Relaxed point defects in SiAlSe4Sc2 (P-3m1)

Each is one defect in a periodic cell, named by the atoms that it adds and removes. Nearby atoms may have rearranged, and its site needn't be the most stable one. Unless it was free, the lattice is the bulk crystal's, which may come from another functional.

One Se vacancy (Al14Sc28Se55Si14), relaxed in HSE06:
111
Lattice="-9.6142 -3.3305 0 7.6914 -6.6609 0 0 0 32.254" pbc="T T T"
Si -1.884 -7.746 0.722
Si 1.961 -7.746 0.722
Si -7.653 -4.416 0.722
Si -3.807 -4.416 0.722
Si 0.038 -4.416 0.722
Si 3.884 -4.416 0.722
Si -1.884 -1.085 0.722
Al -1.884 -7.746 3.155
Al 1.961 -7.746 3.155
Al -7.653 -4.416 3.155
Al -3.807 -4.416 3.155
Al 0.038 -4.416 3.155
Al 3.884 -4.416 3.155
Al -1.884 -1.085 3.155
Se -1.884 -9.966 4.236
Se -3.807 -6.636 4.236
Se 0.038 -6.636 4.236
Se 3.884 -6.636 4.236
Se -5.73 -3.306 4.236
Se -1.884 -3.306 4.237
Se 1.961 -3.305 4.236
Se -1.873 -7.733 8.2
Se 1.976 -7.728 8.2
Se -7.636 -4.403 8.2
Se -3.784 -4.402 8.197
Se 0.048 -4.393 8.197
Se 3.898 -4.401 8.2
Se -1.875 -1.078 8.197
Sc 0.053 -8.842 9.532
Sc -5.708 -5.511 9.542
Sc -1.865 -5.513 9.546
Sc 1.972 -5.505 9.542
Sc 5.817 -5.518 9.542
Sc -3.797 -2.184 9.546
Sc 0.052 -2.176 9.546
Se -1.888 -9.957 11.314
Se -3.787 -6.636 11.346
Se 0.057 -6.603 11.314
Se 3.883 -6.619 11.346
Se -5.702 -3.303 11.314
Se 1.986 -3.278 11.346
Se -1.87 -3.291 11.354
Sc -1.819 -7.757 13.022
Sc 1.927 -7.762 13.023
Sc -7.641 -4.344 13.022
Sc -3.782 -4.421 13.136
Sc 0.065 -4.381 13.136
Sc -1.893 -1.07 13.136
Sc 3.898 -4.401 13.161
Se -1.832 -5.57 14.451
Se 1.956 -5.576 14.454
Se -5.762 -5.462 14.454
Se 5.887 -5.495 14.454
Se -3.863 -2.184 14.451
Se 0.085 -2.118 14.45
Se -1.861 -7.734 18.45
Se 1.984 -7.733 18.45
Se -7.63 -4.402 18.45
Se -3.784 -4.403 18.45
Se 0.061 -4.402 18.45
Se 3.907 -4.403 18.45
Se -1.862 -1.072 18.45
Sc 0.061 -8.843 19.794
Sc -5.706 -5.513 19.792
Sc -1.861 -5.512 19.792
Sc 1.984 -5.512 19.792
Sc 5.829 -5.513 19.792
Sc -3.784 -2.183 19.792
Sc 0.061 -2.182 19.792
Se -1.862 -9.953 21.58
Se -3.784 -6.623 21.58
Se 0.061 -6.623 21.58
Se 3.907 -6.623 21.58
Se -5.707 -3.293 21.58
Se -1.861 -3.292 21.58
Se 1.984 -3.292 21.58
Sc -1.862 -7.733 23.37
Sc 1.984 -7.733 23.37
Sc -7.63 -4.403 23.37
Sc -3.784 -4.403 23.37
Sc 0.061 -4.402 23.37
Sc 3.907 -4.403 23.369
Sc -1.862 -1.072 23.37
Se 0.061 -8.843 24.711
Se -5.707 -5.513 24.711
Se -1.861 -5.513 24.711
Se 1.984 -5.513 24.711
Se 5.83 -5.513 24.711
Se -3.784 -2.182 24.711
Se 0.061 -2.182 24.711
Se -1.884 -9.967 28.672
Se -3.807 -6.636 28.672
Se 0.038 -6.636 28.672
Se 3.884 -6.636 28.672
Se -5.73 -3.306 28.672
Se -1.884 -3.306 28.672
Se 1.961 -3.306 28.672
Al 0.038 -8.856 29.754
Al -5.73 -5.526 29.754
Al -1.884 -5.526 29.754
Al 1.961 -5.526 29.754
Al 5.807 -5.526 29.754
Al -3.807 -2.195 29.754
Al 0.038 -2.195 29.754
Si 0.038 -8.856 32.187
Si -5.73 -5.526 32.187
Si -1.884 -5.526 32.187
Si 1.961 -5.526 32.187
Si 5.807 -5.526 32.187
Si -3.807 -2.195 32.187
Si 0.038 -2.195 32.187
